Relaxed structures from a DFT study of BMe3 adsorbed on bare NiAl(110)

They can include metastable forms and reference structures, such as a clean host or a free molecule. Learned potentials proposed many of the starting structures, and made any amorphous part.

A slab (Al32BC3H9Ni32), relaxed in r2SCAN+rVV10 with the first 32 atoms held:
77
Lattice="11.4299 0 0 -5.7149 8.0822 0 0 0 27" pbc="T T F"
Al 1.429 0 5
Al 4.286 0 5
Al 7.144 0 5
Al 10.001 0 5
Ni 0 2.021 5
Ni 2.857 2.021 5
Ni 5.715 2.021 5
Ni 8.572 2.021 5
Al -1.429 4.041 5
Al 1.429 4.041 5
Al 4.286 4.041 5
Al 7.144 4.041 5
Ni -2.857 6.062 5
Ni 0 6.062 5
Ni 2.857 6.062 5
Ni 5.715 6.062 5
Ni 0 0 7.021
Ni 2.857 0 7.021
Ni 5.715 0 7.021
Ni 8.572 0 7.021
Al -1.429 2.021 7.021
Al 1.429 2.021 7.021
Al 4.286 2.021 7.021
Al 7.144 2.021 7.021
Ni -2.857 4.041 7.021
Ni 0 4.041 7.021
Ni 2.857 4.041 7.021
Ni 5.715 4.041 7.021
Al -4.286 6.062 7.021
Al -1.429 6.062 7.021
Al 1.429 6.062 7.021
Al 4.286 6.062 7.021
Al 1.429 0 9.042
Al 4.286 0.001 9.041
Al 7.144 0.001 9.042
Al 10.001 0.001 9.041
Ni 0 2.021 9.014
Ni 2.858 2.021 9.013
Ni 5.715 2.021 9.013
Ni 8.572 2.021 9.013
Al -1.429 4.042 9.043
Al 1.429 4.042 9.042
Al 4.286 4.042 9.044
Al 7.144 4.042 9.043
Ni -2.858 6.062 9.014
Ni 0 6.063 9.012
Ni 2.857 6.063 9.012
Ni 5.715 6.062 9.014
Ni 0 0.001 10.947
Ni 2.858 0 10.947
Ni 8.572 -0.001 10.946
Ni -2.857 4.04 10.948
Ni 0.003 4.04 10.948
Ni 5.714 4.041 10.947
Ni 0 8.081 10.945
Ni 2.854 4.041 10.952
Al 1.43 2.018 11.138
Al 4.288 2.018 11.138
Al 7.143 2.02 11.144
Al 9.999 2.019 11.139
Al -4.286 6.061 11.143
Al -1.43 6.061 11.139
Al 1.428 6.063 11.138
Al 4.287 6.063 11.138
H 3.324 3.892 13.818
H -0.547 3.549 14.183
H 0.102 6.131 14.317
H 1.836 6.552 14.313
H 0.693 2.286 14.42
C 0.351 3.274 14.742
B 1.466 4.377 14.757
C 1.077 5.898 14.752
C 2.974 3.972 14.862
H 3.156 2.993 15.311
H 3.618 4.72 15.33
H 0.031 3.152 15.789
H 1.022 6.198 15.81

A slab (Al32BC3H9Ni32), relaxed in r2SCAN+rVV10 with the first 32 atoms held:
77
Lattice="11.4299 0 0 -5.7149 8.0822 0 0 0 27" pbc="T T F"
Al 1.429 0 5
Al 4.286 0 5
Al 7.144 0 5
Al 10.001 0 5
Ni 0 2.021 5
Ni 2.857 2.021 5
Ni 5.715 2.021 5
Ni 8.572 2.021 5
Al -1.429 4.041 5
Al 1.429 4.041 5
Al 4.286 4.041 5
Al 7.144 4.041 5
Ni -2.857 6.062 5
Ni 0 6.062 5
Ni 2.857 6.062 5
Ni 5.715 6.062 5
Ni 0 0 7.021
Ni 2.857 0 7.021
Ni 5.715 0 7.021
Ni 8.572 0 7.021
Al -1.429 2.021 7.021
Al 1.429 2.021 7.021
Al 4.286 2.021 7.021
Al 7.144 2.021 7.021
Ni -2.857 4.041 7.021
Ni 0 4.041 7.021
Ni 2.857 4.041 7.021
Ni 5.715 4.041 7.021
Al -4.286 6.062 7.021
Al -1.429 6.062 7.021
Al 1.429 6.062 7.021
Al 4.286 6.062 7.021
Al 1.429 0 9.042
Al 4.286 0.001 9.041
Al 7.144 0.001 9.042
Al 10.002 0.001 9.041
Ni 0 2.021 9.014
Ni 2.857 2.021 9.013
Ni 5.716 2.022 9.013
Ni 8.572 2.022 9.013
Al -1.428 4.042 9.044
Al 1.429 4.042 9.042
Al 4.286 4.042 9.043
Al 7.144 4.042 9.043
Ni -2.858 6.062 9.014
Ni 0 6.063 9.012
Ni 2.858 6.063 9.012
Ni 5.715 6.062 9.014
Ni -0.001 0 10.947
Ni 2.858 -0.001 10.947
Ni 8.573 -0.001 10.945
Ni -2.857 4.04 10.947
Ni 0.004 4.041 10.95
Ni 5.715 4.04 10.947
Ni 0 8.081 10.945
Ni 2.855 4.04 10.951
Al 1.429 2.017 11.139
Al 4.289 2.017 11.137
Al 7.144 2.02 11.144
Al 10 2.019 11.141
Al -4.286 6.061 11.143
Al -1.429 6.062 11.138
Al 1.429 6.063 11.138
Al 4.287 6.062 11.139
H 3.309 3.675 13.859
H -0.587 4.038 14.171
H 0.566 6.448 14.277
H 2.347 6.523 14.336
H 0.378 2.562 14.44
C 0.233 3.601 14.748
C 1.461 6.031 14.747
B 1.543 4.463 14.768
C 2.943 3.773 14.895
H 2.925 2.762 15.308
H 3.698 4.372 15.411
H -0.119 3.559 15.79
H 1.423 6.345 15.802

A slab (Al32BC3H9Ni32), relaxed in r2SCAN+rVV10 with the first 32 atoms held:
77
Lattice="11.4299 0 0 -5.7149 8.0822 0 0 0 27" pbc="T T F"
Al 1.429 0 5
Al 4.286 0 5
Al 7.144 0 5
Al 10.001 0 5
Ni 0 2.021 5
Ni 2.857 2.021 5
Ni 5.715 2.021 5
Ni 8.572 2.021 5
Al -1.429 4.041 5
Al 1.429 4.041 5
Al 4.286 4.041 5
Al 7.144 4.041 5
Ni -2.857 6.062 5
Ni 0 6.062 5
Ni 2.857 6.062 5
Ni 5.715 6.062 5
Ni 0 0 7.021
Ni 2.857 0 7.021
Ni 5.715 0 7.021
Ni 8.572 0 7.021
Al -1.429 2.021 7.021
Al 1.429 2.021 7.021
Al 4.286 2.021 7.021
Al 7.144 2.021 7.021
Ni -2.857 4.041 7.021
Ni 0 4.041 7.021
Ni 2.857 4.041 7.021
Ni 5.715 4.041 7.021
Al -4.286 6.062 7.021
Al -1.429 6.062 7.021
Al 1.429 6.062 7.021
Al 4.286 6.062 7.021
Al 1.429 0 9.042
Al 4.287 0 9.041
Al 7.143 0 9.044
Al 10.001 0 9.043
Ni 0 2.021 9.014
Ni 2.857 2.021 9.013
Ni 5.715 2.021 9.012
Ni 8.573 2.021 9.014
Al -1.428 4.041 9.042
Al 1.428 4.042 9.042
Al 4.286 4.042 9.041
Al 7.143 4.041 9.041
Ni -2.857 6.061 9.013
Ni 0 6.062 9.012
Ni 2.858 6.062 9.014
Ni 5.714 6.062 9.014
Ni 0.002 0.001 10.948
Ni 2.86 0 10.947
Ni 8.571 0.001 10.947
Ni -2.857 4.042 10.946
Ni -0.001 4.041 10.947
Ni 2.858 4.041 10.946
Ni 5.714 4.042 10.947
Ni 5.71 0 10.952
Al -1.429 2.021 11.144
Al 1.428 2.022 11.14
Al 4.286 2.023 11.138
Al 7.144 2.023 11.139
Al -4.287 6.061 11.139
Al -1.429 6.06 11.139
Al 1.429 6.059 11.139
Al 4.286 6.063 11.144
H 0.493 8.043 13.845
H 2.493 1.173 14.296
H -3.159 6.61 14.312
H 4.019 2.097 14.389
H -1.583 5.773 14.369
C 3.47 1.236 14.783
C -2.172 6.598 14.781
B -1.429 7.979 14.788
C 0.133 8.02 14.888
H 0.587 7.134 15.337
H 6.252 0.838 15.358
H 3.273 1.479 15.838
H -2.337 6.334 15.837

A slab (Al32BC3H9Ni32), relaxed in r2SCAN+rVV10 with the first 32 atoms held:
77
Lattice="11.4299 0 0 -5.7149 8.0822 0 0 0 27" pbc="T T F"
Al 1.429 0 5
Al 4.286 0 5
Al 7.144 0 5
Al 10.001 0 5
Ni 0 2.021 5
Ni 2.857 2.021 5
Ni 5.715 2.021 5
Ni 8.572 2.021 5
Al -1.429 4.041 5
Al 1.429 4.041 5
Al 4.286 4.041 5
Al 7.144 4.041 5
Ni -2.857 6.062 5
Ni 0 6.062 5
Ni 2.857 6.062 5
Ni 5.715 6.062 5
Ni 0 0 7.021
Ni 2.857 0 7.021
Ni 5.715 0 7.021
Ni 8.572 0 7.021
Al -1.429 2.021 7.021
Al 1.429 2.021 7.021
Al 4.286 2.021 7.021
Al 7.144 2.021 7.021
Ni -2.857 4.041 7.021
Ni 0 4.041 7.021
Ni 2.857 4.041 7.021
Ni 5.715 4.041 7.021
Al -4.286 6.062 7.021
Al -1.429 6.062 7.021
Al 1.429 6.062 7.021
Al 4.286 6.062 7.021
Al 1.429 0.001 9.042
Al 4.286 0.001 9.042
Al 7.144 0.002 9.041
Al 10.001 0.002 9.042
Ni 0 2.022 9.012
Ni 2.857 2.022 9.015
Ni 5.715 2.022 9.013
Ni 8.572 2.023 9.014
Al -1.429 4.042 9.043
Al 1.429 4.042 9.043
Al 4.286 4.042 9.043
Al 7.144 4.042 9.043
Ni -2.858 6.063 9.014
Ni 0 6.063 9.014
Ni 2.858 6.064 9.011
Ni 5.715 6.062 9.014
Ni -0.001 0 10.946
Ni 2.857 0.001 10.947
Ni 5.716 0 10.946
Ni 8.571 0 10.946
Ni -2.857 4.042 10.948
Ni 0 4.042 10.947
Ni 5.714 4.042 10.948
Ni 2.857 4.041 10.952
Al -1.429 2.021 11.142
Al 1.426 2.02 11.141
Al 4.289 2.019 11.14
Al 7.143 2.021 11.143
Al -4.287 6.062 11.143
Al -1.43 6.063 11.142
Al 1.429 6.063 11.135
Al 4.285 6.062 11.139
H 2.934 3.5 13.913
H 0.959 6.909 14.241
H 3.594 7.318 14.227
H 0.363 5.226 14.31
H 4.705 5.936 14.439
C 1.079 5.939 14.731
B 2.55 5.397 14.796
C 3.767 6.388 14.775
C 2.805 3.861 14.948
H 1.971 3.291 15.363
H 3.73 3.6 15.468
H 0.764 6.082 15.776
H 3.941 6.678 15.822

A slab (Al32BC3H9Ni32), relaxed in rev-vdW-DF2 with the first 32 atoms held:
77
Lattice="11.5225 0 0 -5.7612 8.1476 0 0 0 27.2187" pbc="T T F"
Al 1.441 0 5.04
Al 4.321 0 5.04
Al 7.202 0 5.04
Al 10.082 0 5.04
Ni 0 2.037 5.04
Ni 2.88 2.037 5.04
Ni 5.761 2.037 5.04
Ni 8.641 2.037 5.04
Al -1.441 4.074 5.04
Al 1.441 4.074 5.04
Al 4.321 4.074 5.04
Al 7.202 4.074 5.04
Ni -2.88 6.111 5.04
Ni 0 6.111 5.04
Ni 2.88 6.111 5.04
Ni 5.761 6.111 5.04
Ni 0 0 7.078
Ni 2.88 0 7.078
Ni 5.761 0 7.078
Ni 8.641 0 7.078
Al -1.441 2.037 7.078
Al 1.441 2.037 7.078
Al 4.321 2.037 7.078
Al 7.202 2.037 7.078
Ni -2.88 4.074 7.078
Ni 0 4.074 7.078
Ni 2.88 4.074 7.078
Ni 5.761 4.074 7.078
Al -4.321 6.111 7.078
Al -1.441 6.111 7.078
Al 1.441 6.111 7.078
Al 4.321 6.111 7.078
Al 1.441 0.001 9.118
Al 4.321 0.001 9.118
Al 7.202 0.001 9.118
Al 10.082 0.001 9.118
Ni 0 2.038 9.082
Ni 2.881 2.038 9.081
Ni 5.761 2.038 9.082
Ni 8.641 2.038 9.084
Al -1.441 4.075 9.118
Al 1.441 4.075 9.117
Al 4.321 4.075 9.118
Al 7.202 4.075 9.119
Ni -2.881 6.112 9.083
Ni -0.001 6.112 9.082
Ni 2.881 6.112 9.081
Ni 5.762 6.112 9.082
Ni 0.001 0.002 11.04
Ni 2.88 0.001 11.041
Ni 5.761 0.001 11.039
Ni 8.641 0.002 11.041
Ni -2.88 4.075 11.042
Ni 0.002 4.075 11.038
Ni 2.879 4.076 11.042
Ni 5.761 4.075 11.04
Al -1.44 2.038 11.241
Al 1.441 2.038 11.24
Al 4.321 2.036 11.24
Al 7.201 2.038 11.245
Al -4.321 6.112 11.245
Al -1.441 6.112 11.241
Al 1.44 6.114 11.238
Al 4.322 6.115 11.238
H 3.493 4.199 13.947
H 1.479 1.938 14.542
H -0.125 2.745 14.466
H -0.264 5.396 14.453
H 1.253 6.36 14.487
C 0.867 2.763 14.944
B 1.58 4.165 14.928
C 0.73 5.489 14.916
C 3.146 4.242 15.002
H 3.547 5.181 15.413
H 3.623 3.384 15.503
H 0.701 2.509 16.011
H 0.554 5.753 15.98

A slab (Al32BC3H9Ni32), relaxed in vdW-DF2 with the first 32 atoms held:
77
Lattice="11.7522 0 0 -5.8761 8.3101 0 0 0 27.7614" pbc="T T F"
Al 1.469 0 5.141
Al 4.407 0 5.141
Al 7.346 0 5.141
Al 10.283 0 5.141
Ni 0 2.078 5.141
Ni 2.938 2.078 5.141
Ni 5.876 2.078 5.141
Ni 8.814 2.078 5.141
Al -1.469 4.155 5.141
Al 1.469 4.155 5.141
Al 4.407 4.155 5.141
Al 7.346 4.155 5.141
Ni -2.938 6.233 5.141
Ni 0 6.233 5.141
Ni 2.938 6.233 5.141
Ni 5.876 6.233 5.141
Ni 0 0 7.219
Ni 2.938 0 7.219
Ni 5.876 0 7.219
Ni 8.814 0 7.219
Al -1.469 2.078 7.219
Al 1.469 2.078 7.219
Al 4.407 2.078 7.219
Al 7.346 2.078 7.219
Ni -2.938 4.155 7.219
Ni 0 4.155 7.219
Ni 2.938 4.155 7.219
Ni 5.876 4.155 7.219
Al -4.407 6.233 7.219
Al -1.469 6.233 7.219
Al 1.469 6.233 7.219
Al 4.407 6.233 7.219
Al 1.47 -0.001 9.312
Al 4.407 0 9.312
Al 7.345 0.001 9.312
Al 10.283 0 9.312
Ni 0 2.077 9.251
Ni 2.939 2.077 9.251
Ni 5.876 2.078 9.253
Ni 8.813 2.077 9.253
Al -1.47 4.155 9.311
Al 1.47 4.155 9.309
Al 4.407 4.155 9.313
Al 7.345 4.155 9.313
Ni -2.939 6.233 9.253
Ni -0.001 6.233 9.251
Ni 2.939 6.233 9.251
Ni 5.876 6.232 9.253
Ni 0 -0.001 11.279
Ni 2.938 0 11.281
Ni 5.875 0.001 11.28
Ni 8.815 0.001 11.281
Ni -2.937 4.155 11.281
Ni 0.002 4.155 11.274
Ni 2.936 4.156 11.282
Ni 5.875 4.155 11.281
Al -1.469 2.078 11.474
Al 1.469 2.076 11.467
Al 4.406 2.077 11.477
Al 7.345 2.078 11.478
Al -4.407 6.232 11.479
Al -1.469 6.233 11.475
Al 1.468 6.235 11.467
Al 4.407 6.234 11.476
H 3.056 4.253 14.405
H -0.786 5.179 14.848
H 1.162 1.85 14.934
H -0.482 2.538 14.883
H 0.65 6.234 14.919
C 0.179 5.338 15.338
C 0.501 2.615 15.357
B 1.119 4.069 15.357
C 2.684 4.251 15.443
H 3.205 3.428 15.943
H 3.007 5.2 15.882
H 0.359 2.329 16.412
H -0.043 5.586 16.388
